Computed properties of SrRhO6At (P312)

The starting structure is a guess, made by putting other elements into another crystal's structure, with its cell estimated from like compounds, by learned potentials and a fit to DFT's volumes.

HSE06: hybrid DFT (VASP), gave the structure
r2SCAN: meta-GGA DFT (VASP), relaxed for itself
PET-MAD-S 1.6: machine-learned potential, relaxed for itself
SCAN: meta-GGA DFT (VASP), at the HSE06 geometry

Computing times, on virtual CPUs of a shared Intel Xeon server
Method | k-points | One run
HSE06 (VASP) | 3×3×3 | 10 min on 8 CPUs
r2SCAN (VASP) | 6×6×5 | 3.1 min on 1 CPU
SCAN (VASP) | 6×6×5 | 4.4 min on 1 CPU
SCAN+rVV10 (VASP) | 6×6×5 | 2 min on 4 CPUs
HSE03 (VASP) | 3×3×3 | 7.2 min on 8 CPUs
PET-MAD-S 1.6 | n/a | under 1 s on 1 CPU
One run is the wall time to compute the 9-atom cell from scratch, at fixed geometry with those k-points, plus any analysis of its bands, orbitals and charges, which differs between methods. Semilocal runs correct the energies, forces and stresses of HSE06 (VASP) for a coarse k-mesh, and a single run's time leaves them out.

Spin-orbit coupling splits the 6p bands of At by 2 eV or more, so the gaps, masses and densities of states of a method without it are rough. The HSE06 k-mesh is coarse, which can put its gap about 0.05 eV off. A review of the runs doubts the band gap from SCAN (VASP), as the result may owe much to the strain of another method's geometry.

The crystal is trigonal (P312). Its primitive cell in fractional coordinates:
a, b, c = 5.296, 5.296, 5.428 Å; α, β, γ = 90°, 90°, 120°
O 0.0011 0.3683 0.7019
O 0.6317 0.6328 0.7019
O 0.3672 0.9989 0.7019
O 0.6317 0.9989 0.2981
O 0.3672 0.3683 0.2981
O 0.0011 0.6328 0.2981
Sr 0 0 0
Rh 0.3333 0.6667 0.5
At 0.6667 0.3333 0.5

Sr has 6 O at 2.53 Å; At has 6 O at 2.01 Å; Rh has 6 O at 2.00 Å.

Property | Method and value
Band gap (eV) | HSE06 gives 1.90, r2SCAN gives 0.65, SCAN gives 0.93
Formation energy (eV/atom) | HSE06 gives −1.192, r2SCAN gives −1.333
Volume per atom (Å³) | HSE06 gives 14.65, r2SCAN gives 14.84, PET-MAD-S 1.6 gives 14.96
Bulk modulus (GPa) | PET-MAD-S 1.6 gives 92
Harmonic-mean electron mass (m_e) | r2SCAN gives 1.634, SCAN gives 1.390
Harmonic-mean hole mass (m_e) | SCAN gives 2.08

In HSE06 the gap is indirect; the conduction edge is mainly O p and Rh d.

At 0 K, PBEsol in the program VASP finds no imaginary vibration at the zone centre.